Relaxed structures: Pnma Cr3C(011) on I4/mmm Ba4As2O(001)

2 cells of Cr3C(011) on 3 of Ba4As2O(001), with [100] along [010]; the film is strained by −1.0% and −2.9% in the plane and +2.4% along its normal. The learned potential PET-MAD placed the film on the substrate, for up to three pairs of terminations. DFT then relaxed up to 6 Å on each side of the interface, with the rest of the substrate held and the rest of the film rigid, and the same atoms of each slab alone.

The interface (18 As, 36 Ba, 32 C, 96 Cr and 9 O atoms), relaxed in r2SCAN+rVV10:
191
Lattice="5.1361 0 0 0 15.4082 0 0 0 53.76" pbc="T T F"
Ba 0.001 0.014 7.079
Ba 0.001 5.15 7.079
Ba 0.001 10.286 7.079
As 2.565 2.566 7.811
As 2.565 7.702 7.811
As 2.565 12.838 7.811
O 0.003 0.004 9.643
O 0.003 5.14 9.643
O 0.003 10.276 9.643
Ba 2.565 0.003 10.055
Ba 5.133 2.574 10.058
Ba 2.565 5.139 10.055
Ba 5.133 7.71 10.058
Ba 2.565 10.275 10.055
Ba 5.133 12.846 10.058
As 2.568 2.568 12.549
As 2.568 7.704 12.549
As 2.568 12.84 12.549
Ba 0 0 13.227
Ba 0 5.136 13.227
Ba 0 10.272 13.227
Ba 2.568 2.568 15.809
Ba 2.568 7.704 15.809
Ba 2.568 12.84 15.809
As 0 0 16.487
As 0 5.136 16.487
As 0 10.272 16.487
Ba 2.568 0 18.828
Ba 0 2.568 18.828
O 2.568 2.568 18.828
Ba 2.568 5.136 18.828
Ba 0 7.704 18.828
O 2.568 7.704 18.828
Ba 2.568 10.272 18.828
Ba 0 12.84 18.828
O 2.568 12.84 18.828
As 0 0 21.17
As 0 5.136 21.17
As 0 10.272 21.17
Ba 2.568 2.568 21.848
Ba 2.568 7.704 21.848
Ba 2.568 12.84 21.848
Ba 0 0 24.43
Ba 0 5.136 24.43
Ba 0 10.272 24.43
As 2.568 2.568 25.108
As 2.568 7.704 25.108
As 2.568 12.84 25.108
O 5.133 5.127 27.056
O 0.002 0.003 27.168
Ba 2.568 0.001 27.285
Ba 0.017 2.572 27.314
Ba 5.121 7.673 27.317
Ba 2.569 5.092 27.38
Ba 2.54 10.344 27.441
O 5.109 10.271 27.6
Ba 5.1 12.901 27.905
As 2.666 2.722 29.764
As 2.448 7.374 29.77
As 2.524 13.492 30
Ba 5.13 0.595 30.42
Ba 0.062 5.048 30.458
Ba 5.024 9.423 30.554
Cr 2.87 2.84 32.265
Cr 2.285 7.052 32.261
Cr 2.357 14.255 32.305
Cr 2.95 10.63 32.672
C 3.177 0.533 32.777
C 2.036 4.457 32.766
C 3.317 8.449 32.849
C 1.998 12.267 32.956
Cr 0.452 3.308 33.209
Cr 4.858 7.205 33.222
Cr 0.385 11.191 33.296
Cr 4.794 14.88 33.282
Cr 1.478 1.178 33.583
Cr 3.738 5.077 33.558
Cr 1.488 8.938 33.632
Cr 3.774 12.832 33.667
Cr 4.038 1.827 34.043
Cr 1.214 5.673 34.036
Cr 4.084 9.527 34.24
Cr 1.225 13.444 34.276
Cr 2.253 3.538 34.758
Cr 3.033 7.397 34.781
Cr 2.278 11.258 34.826
Cr 3.011 15.14 34.799
C 0.654 2.279 35.084
C 4.608 6.111 35.084
C 0.713 9.999 35.178
C 4.579 13.868 35.191
Cr 4.842 4.03 35.444
Cr 0.397 0.211 35.507
Cr 0.424 7.86 35.489
Cr 4.864 11.736 35.506
Cr 2.262 1.551 36.177
Cr 2.998 5.386 36.16
Cr 2.278 9.225 36.229
Cr 3.005 13.105 36.231
C 3.246 3.274 36.536
C 2.025 7.11 36.542
C 2.001 14.818 36.544
C 3.273 10.948 36.565
Cr 4.807 2.032 36.874
Cr 0.47 5.848 36.866
Cr 4.822 9.698 36.921
Cr 0.457 13.568 36.926
Cr 1.474 3.781 37.386
Cr 3.798 7.616 37.395
Cr 1.482 11.473 37.404
Cr 3.783 15.357 37.392
Cr 1.22 0.432 38.081
Cr 4.052 4.284 38.081
Cr 1.22 8.137 38.081
Cr 4.052 11.988 38.081
Cr 3.02 2.176 38.559
Cr 2.251 6.028 38.558
Cr 3.02 9.88 38.559
Cr 2.251 13.732 38.558
C 4.578 0.95 38.945
C 0.695 4.802 38.944
C 4.578 8.654 38.945
C 0.695 12.506 38.944
Cr 0.445 2.665 39.233
Cr 4.826 6.514 39.233
Cr 0.445 10.369 39.233
Cr 4.826 14.218 39.233
Cr 3.013 0.169 40.011
Cr 2.262 4.024 40.011
Cr 3.013 7.873 40.011
Cr 2.262 11.728 40.011
C 2.01 1.883 40.303
C 3.264 5.735 40.303
C 2.01 9.587 40.303
C 3.264 13.439 40.303
Cr 0.455 0.658 40.687
Cr 4.819 4.512 40.686
Cr 0.455 8.362 40.687
Cr 4.819 12.216 40.686
Cr 3.79 2.402 41.164
Cr 1.485 6.254 41.166
Cr 3.79 10.106 41.164
Cr 1.485 13.958 41.166
Cr 1.2 2.906 41.837
Cr 4.071 6.758 41.838
Cr 1.2 10.61 41.837
Cr 4.071 14.462 41.838
Cr 2.271 0.828 42.344
Cr 3.002 4.681 42.342
Cr 2.271 8.532 42.344
Cr 3.002 12.385 42.342
C 4.581 3.446 42.693
C 0.692 7.297 42.691
C 4.581 11.15 42.693
C 0.692 15.001 42.691
Cr 4.841 1.315 43.043
Cr 0.43 5.169 43.043
Cr 4.841 9.019 43.043
Cr 0.43 12.873 43.043
Cr 2.999 2.695 43.761
Cr 2.274 6.551 43.762
Cr 2.999 10.399 43.761
Cr 2.274 14.255 43.762
C 3.238 0.566 44.138
C 2.035 4.417 44.135
C 3.238 8.27 44.138
C 2.035 12.121 44.135
Cr 0.436 3.181 44.468
Cr 4.838 7.038 44.468
Cr 0.436 10.885 44.468
Cr 4.838 14.742 44.468
Cr 1.464 1.066 45.05
Cr 3.81 4.916 45.035
Cr 1.464 8.77 45.05
Cr 3.81 12.62 45.035
Cr 4.034 1.627 45.641
Cr 1.235 5.478 45.638
Cr 4.034 9.332 45.641
Cr 1.235 13.182 45.638
Cr 2.237 3.304 46.065
Cr 3.028 7.145 46.061
Cr 2.237 11.008 46.065
Cr 3.028 14.849 46.061
C 0.585 2.281 46.39
C 4.686 6.128 46.386
C 0.585 9.985 46.39
C 4.686 13.832 46.386
Cr 0.548 0.1 46.687
Cr 4.709 3.951 46.685
Cr 0.548 7.804 46.687
Cr 4.709 11.655 46.685

The strained slab of Pnma Cr3C(011) alone (32 C and 96 Cr atoms), relaxed in r2SCAN+rVV10:
128
Lattice="5.1361 0 0 0 15.4082 0 0 0 28" pbc="T T F"
Cr 3.112 2.808 6.912
Cr 2.136 6.661 6.912
Cr 3.112 10.513 6.912
Cr 2.136 14.365 6.912
C 3.121 0.659 7.207
C 2.127 4.511 7.207
C 3.121 8.363 7.207
C 2.127 12.215 7.207
Cr 0.485 3.485 7.567
Cr 4.763 7.337 7.567
Cr 0.485 11.189 7.567
Cr 4.763 15.041 7.567
Cr 1.431 1.317 7.986
Cr 3.817 5.17 7.986
Cr 1.431 9.021 7.986
Cr 3.817 12.874 7.986
Cr 3.976 1.884 8.63
Cr 1.271 5.737 8.63
Cr 3.976 9.588 8.63
Cr 1.271 13.441 8.63
Cr 2.249 3.616 9.152
Cr 2.999 7.468 9.153
Cr 2.249 11.32 9.152
Cr 2.999 15.172 9.153
C 0.645 2.369 9.502
C 4.603 6.221 9.502
C 0.645 10.073 9.502
C 4.603 13.925 9.502
Cr 0.43 0.234 9.854
Cr 4.818 4.086 9.854
Cr 0.43 7.939 9.854
Cr 4.818 11.79 9.854
Cr 2.233 1.597 10.603
Cr 3.015 5.449 10.603
Cr 2.233 9.301 10.603
Cr 3.015 13.153 10.603
C 3.247 3.313 10.917
C 2.001 7.164 10.918
C 3.247 11.017 10.917
C 2.001 14.868 10.918
Cr 4.803 2.058 11.292
Cr 0.444 5.91 11.292
Cr 4.803 9.762 11.292
Cr 0.444 13.614 11.292
Cr 1.466 3.835 11.767
Cr 3.782 7.688 11.768
Cr 1.466 11.539 11.767
Cr 3.782 15.392 11.768
Cr 1.208 0.488 12.458
Cr 4.04 4.339 12.458
Cr 1.208 8.192 12.458
Cr 4.04 12.043 12.458
Cr 3.008 2.231 12.937
Cr 2.24 6.083 12.935
Cr 3.008 9.935 12.937
Cr 2.24 13.787 12.935
C 4.566 1.005 13.323
C 0.683 4.857 13.322
C 4.566 8.709 13.323
C 0.683 12.561 13.322
Cr 0.433 2.72 13.61
Cr 4.814 6.569 13.61
Cr 0.433 10.424 13.61
Cr 4.814 14.273 13.61
Cr 3.001 0.224 14.388
Cr 2.25 4.079 14.388
Cr 3.001 7.929 14.388
Cr 2.25 11.783 14.388
C 1.998 1.938 14.68
C 3.252 5.79 14.68
C 1.998 9.643 14.68
C 3.252 13.494 14.68
Cr 0.443 0.713 15.064
Cr 4.807 4.567 15.064
Cr 0.443 8.418 15.064
Cr 4.807 12.271 15.064
Cr 3.779 2.457 15.542
Cr 1.473 6.309 15.543
Cr 3.779 10.161 15.542
Cr 1.473 14.013 15.543
Cr 1.188 2.961 16.214
Cr 4.059 6.813 16.215
Cr 1.188 10.665 16.214
Cr 4.059 14.517 16.215
Cr 2.259 0.883 16.722
Cr 2.99 4.736 16.72
Cr 2.259 8.587 16.722
Cr 2.99 12.44 16.72
C 4.569 3.501 17.07
C 0.68 7.352 17.069
C 4.569 11.205 17.07
C 0.68 15.056 17.069
Cr 4.829 1.37 17.42
Cr 0.418 5.224 17.421
Cr 4.829 9.074 17.42
Cr 0.418 12.928 17.421
Cr 2.987 2.75 18.139
Cr 2.262 6.606 18.139
Cr 2.987 10.454 18.139
Cr 2.262 14.31 18.139
C 3.226 0.621 18.516
C 2.023 4.472 18.512
C 3.226 8.325 18.516
C 2.023 12.176 18.512
Cr 0.424 3.236 18.845
Cr 4.826 7.093 18.845
Cr 0.424 10.94 18.845
Cr 4.826 14.797 18.845
Cr 1.452 1.121 19.428
Cr 3.798 4.971 19.413
Cr 1.452 8.825 19.428
Cr 3.798 12.675 19.413
Cr 4.022 1.683 20.019
Cr 1.223 5.533 20.015
Cr 4.022 9.387 20.019
Cr 1.223 13.237 20.015
Cr 2.225 3.359 20.443
Cr 3.016 7.2 20.438
Cr 2.225 11.063 20.443
Cr 3.016 14.905 20.438
C 0.573 2.336 20.767
C 4.674 6.183 20.764
C 0.573 10.04 20.767
C 4.674 13.887 20.764
Cr 0.537 0.155 21.065
Cr 4.697 4.006 21.062
Cr 0.537 7.859 21.065
Cr 4.697 11.71 21.062

The interface (18 As, 36 Ba, 32 C, 96 Cr and 9 O atoms), relaxed in r2SCAN+rVV10:
191
Lattice="5.1361 0 0 0 15.4082 0 0 0 53.76" pbc="T T F"
Ba 0.001 0.014 7.452
Ba 0.001 5.15 7.452
Ba 0.001 10.286 7.452
As 2.565 2.566 8.184
As 2.565 7.702 8.184
As 2.565 12.838 8.184
O 0.003 0.004 10.016
O 0.003 5.14 10.016
O 0.003 10.276 10.016
Ba 2.565 0.003 10.428
Ba 5.133 2.574 10.431
Ba 2.565 5.139 10.428
Ba 5.133 7.71 10.431
Ba 2.565 10.275 10.428
Ba 5.133 12.846 10.431
As 2.568 2.568 12.922
As 2.568 7.704 12.922
As 2.568 12.84 12.922
Ba 0 0 13.6
Ba 0 5.136 13.6
Ba 0 10.272 13.6
Ba 2.568 2.568 16.182
Ba 2.568 7.704 16.182
Ba 2.568 12.84 16.182
As 0 0 16.86
As 0 5.136 16.86
As 0 10.272 16.86
Ba 2.568 0 19.202
Ba 0 2.568 19.202
O 2.568 2.568 19.202
Ba 2.568 5.136 19.202
Ba 0 7.704 19.202
O 2.568 7.704 19.202
Ba 2.568 10.272 19.202
Ba 0 12.84 19.202
O 2.568 12.84 19.202
As 0 0 21.543
As 0 5.136 21.543
As 0 10.272 21.543
Ba 2.568 2.568 22.221
Ba 2.568 7.704 22.221
Ba 2.568 12.84 22.221
Ba 0 0 24.803
Ba 0 5.136 24.803
Ba 0 10.272 24.803
As 2.568 2.568 25.481
As 2.568 7.704 25.481
As 2.568 12.84 25.481
O 0.035 5.153 27.521
O 0.029 10.237 27.518
O 5.13 15.389 27.501
Ba 5.103 2.566 27.583
Ba 5.09 12.818 27.69
Ba 2.587 5.182 27.771
Ba 2.586 10.214 27.768
Ba 2.537 15.401 27.841
Ba 5.024 7.697 28.015
As 2.804 2.555 30.267
As 2.704 12.874 30.305
Ba 4.917 0.05 30.482
Ba 0.302 4.668 30.483
As 2.234 7.723 30.466
Ba 0.461 10.59 30.508
Cr 3.484 11.56 32.506
Cr 3.439 3.818 32.598
Cr 0.907 7.737 32.577
Cr 2.825 9.305 32.638
Cr 1.718 13.257 32.634
Cr 2.625 1.629 32.659
Cr 1.763 5.656 32.855
Cr 0.929 15.381 32.903
C 0.262 11.867 33.093
C 0.259 4.169 33.196
C 4.187 7.955 33.211
C 4.092 0.368 33.271
Cr 5.091 2.118 33.45
Cr 5.051 9.812 33.433
Cr 4.476 13.678 33.418
Cr 4.511 5.944 33.469
Cr 1.848 11.126 34.033
Cr 1.84 3.423 34.109
Cr 2.626 7.283 34.224
Cr 2.628 14.956 34.246
C 1.585 9.015 34.278
C 2.856 12.844 34.335
C 1.576 1.313 34.447
C 2.895 5.128 34.473
Cr 4.419 11.606 34.886
Cr 5.131 0.037 35.037
Cr 4.424 3.899 34.963
Cr 0.074 7.757 34.977
Cr 3.37 1.779 35.312
Cr 3.329 9.506 35.309
Cr 1.09 13.316 35.331
Cr 1.103 5.64 35.372
Cr 0.804 2.289 36.036
Cr 0.8 9.985 35.966
Cr 3.663 13.77 36.029
Cr 3.671 6.125 36.062
Cr 2.593 4.022 36.53
Cr 2.587 11.716 36.523
Cr 1.853 0.168 36.55
Cr 1.863 7.887 36.554
C 4.16 2.773 36.905
C 0.303 6.645 36.932
C 4.17 10.474 36.887
C 0.291 14.32 36.919
Cr 4.428 0.65 37.24
Cr 0.023 4.498 37.238
Cr 4.427 8.37 37.21
Cr 0.017 12.193 37.22
Cr 2.605 1.993 37.981
Cr 1.853 5.847 37.981
Cr 2.605 9.697 37.981
Cr 1.853 13.552 37.981
C 1.602 3.707 38.273
C 2.855 7.558 38.273
C 1.602 11.411 38.273
C 2.855 15.262 38.273
Cr 0.046 2.482 38.657
Cr 4.41 6.335 38.656
Cr 0.046 10.186 38.657
Cr 4.41 14.04 38.656
Cr 1.076 0.374 39.136
Cr 3.382 4.226 39.134
Cr 1.076 8.078 39.136
Cr 3.382 11.93 39.134
Cr 3.643 0.847 39.832
Cr 0.811 4.7 39.832
Cr 3.643 8.552 39.832
Cr 0.811 12.404 39.832
Cr 1.843 2.591 40.309
Cr 2.612 6.443 40.311
Cr 1.843 10.295 40.309
Cr 2.612 14.148 40.311
C 0.286 1.365 40.695
C 4.17 5.217 40.697
C 0.286 9.069 40.695
C 4.17 12.921 40.697
Cr 4.417 3.077 40.984
Cr 0.037 6.932 40.984
Cr 4.417 10.781 40.984
Cr 0.037 14.636 40.984
Cr 1.871 0.598 41.71
Cr 2.584 4.449 41.708
Cr 1.871 8.302 41.71
Cr 2.584 12.153 41.708
C 2.851 2.322 42.083
C 1.605 6.175 42.085
C 2.851 10.027 42.083
C 1.605 13.88 42.085
Cr 4.434 1.088 42.446
Cr 0.02 4.941 42.447
Cr 4.434 8.792 42.446
Cr 0.02 12.645 42.447
Cr 1.099 2.852 42.954
Cr 3.355 6.704 42.953
Cr 1.099 10.556 42.954
Cr 3.355 14.408 42.953
Cr 3.684 3.361 43.608
Cr 0.77 7.213 43.611
Cr 3.684 11.065 43.608
Cr 0.77 14.917 43.611
Cr 2.6 1.222 44.019
Cr 1.853 5.07 44.017
Cr 2.6 8.926 44.019
Cr 1.853 12.775 44.017
C 0.33 3.813 44.582
C 4.123 7.665 44.58
C 0.33 11.517 44.582
C 4.123 15.369 44.58
Cr 0.03 1.711 44.827
Cr 4.421 5.56 44.83
Cr 0.03 9.415 44.827
Cr 4.421 13.264 44.83
Cr 1.956 2.953 45.562
Cr 2.497 6.801 45.56
Cr 1.956 10.657 45.562
Cr 2.497 14.505 45.56
C 1.579 0.92 45.759
C 2.87 4.775 45.765
C 1.579 8.624 45.759
C 2.87 12.479 45.765
Cr 4.264 3.417 46.16
Cr 0.184 7.273 46.162
Cr 4.264 11.121 46.16
Cr 0.184 14.977 46.162
Cr 3.481 1.205 46.302
Cr 0.968 5.061 46.302
Cr 3.481 8.91 46.302
Cr 0.968 12.765 46.302

The strained slab of Pnma Cr3C(011) alone (32 C and 96 Cr atoms), relaxed in r2SCAN+rVV10:
128
Lattice="5.1361 0 0 0 15.4082 0 0 0 26.88" pbc="T T F"
Cr 0.88 0.082 6.663
Cr 3.545 3.933 6.663
Cr 0.879 7.786 6.663
Cr 3.545 11.637 6.663
Cr 2.738 1.682 6.751
Cr 1.686 5.536 6.751
Cr 2.738 9.386 6.751
Cr 1.687 13.24 6.751
C 4.118 0.323 7.093
C 0.306 4.174 7.091
C 4.118 8.027 7.093
C 0.307 11.879 7.091
Cr 5.067 2.15 7.351
Cr 4.495 6.002 7.351
Cr 5.067 9.854 7.351
Cr 4.495 13.706 7.351
Cr 1.813 3.425 8.111
Cr 2.612 7.276 8.112
Cr 1.813 11.129 8.111
Cr 2.612 14.98 8.112
C 1.552 1.3 8.361
C 2.873 5.152 8.361
C 1.552 9.004 8.361
C 2.873 12.856 8.361
Cr 0.023 0.055 8.909
Cr 4.402 3.907 8.909
Cr 0.023 7.759 8.909
Cr 4.402 11.611 8.909
Cr 3.337 1.785 9.313
Cr 1.089 5.637 9.314
Cr 3.337 9.489 9.313
Cr 1.088 13.341 9.314
Cr 0.771 2.277 9.967
Cr 3.655 6.129 9.967
Cr 0.771 9.981 9.967
Cr 3.655 13.833 9.967
Cr 1.844 0.18 10.494
Cr 2.581 4.032 10.494
Cr 1.844 7.884 10.494
Cr 2.581 11.736 10.494
C 4.149 2.792 10.87
C 0.276 6.644 10.87
C 4.149 10.496 10.87
C 0.276 14.348 10.87
Cr 4.419 0.665 11.19
Cr 0.007 4.518 11.19
Cr 4.419 8.37 11.19
Cr 0.007 12.222 11.19
Cr 2.589 2.009 11.939
Cr 1.837 5.863 11.939
Cr 2.589 9.713 11.939
Cr 1.837 13.567 11.939
C 1.586 3.723 12.231
C 2.839 7.574 12.231
C 1.586 11.427 12.231
C 2.839 15.278 12.231
Cr 0.03 2.498 12.615
Cr 4.394 6.351 12.615
Cr 0.03 10.202 12.615
Cr 4.394 14.055 12.615
Cr 1.06 0.389 13.095
Cr 3.366 4.241 13.093
Cr 1.06 8.093 13.095
Cr 3.366 11.945 13.093
Cr 3.627 0.863 13.79
Cr 0.795 4.715 13.79
Cr 3.627 8.567 13.79
Cr 0.795 12.42 13.79
Cr 1.827 2.607 14.268
Cr 2.596 6.459 14.269
Cr 1.827 10.311 14.268
Cr 2.596 14.163 14.269
C 0.27 1.381 14.654
C 4.154 5.233 14.655
C 0.27 9.085 14.654
C 4.154 12.937 14.655
Cr 4.401 3.093 14.943
Cr 0.021 6.948 14.942
Cr 4.401 10.797 14.943
Cr 0.021 14.652 14.942
Cr 1.855 0.614 15.668
Cr 2.568 4.465 15.667
Cr 1.855 8.318 15.668
Cr 2.568 12.169 15.667
C 2.835 2.338 16.041
C 1.589 6.191 16.043
C 2.835 10.042 16.041
C 1.589 13.895 16.043
Cr 4.418 1.103 16.405
Cr 0.004 4.956 16.406
Cr 4.418 8.807 16.405
Cr 0.004 12.661 16.406
Cr 1.083 2.868 16.913
Cr 3.339 6.72 16.911
Cr 1.083 10.572 16.913
Cr 3.339 14.424 16.911
Cr 3.668 3.377 17.567
Cr 0.754 7.228 17.569
Cr 3.668 11.081 17.567
Cr 0.754 14.932 17.569
Cr 2.584 1.237 17.977
Cr 1.837 5.086 17.975
Cr 2.584 8.941 17.977
Cr 1.837 12.79 17.975
C 0.314 3.829 18.54
C 4.107 7.681 18.538
C 0.314 11.533 18.54
C 4.107 15.385 18.538
Cr 0.014 1.726 18.786
Cr 4.405 5.575 18.788
Cr 0.014 9.431 18.786
Cr 4.405 13.28 18.788
Cr 1.94 2.969 19.521
Cr 2.481 6.817 19.518
Cr 1.94 10.673 19.521
Cr 2.481 14.521 19.518
C 1.563 0.936 19.718
C 2.853 4.791 19.724
C 1.563 8.64 19.718
C 2.853 12.495 19.724
Cr 4.248 3.433 20.119
Cr 0.168 7.288 20.12
Cr 4.248 11.137 20.119
Cr 0.168 14.993 20.12
Cr 3.465 1.221 20.26
Cr 0.952 5.077 20.26
Cr 3.465 8.925 20.26
Cr 0.952 12.781 20.26
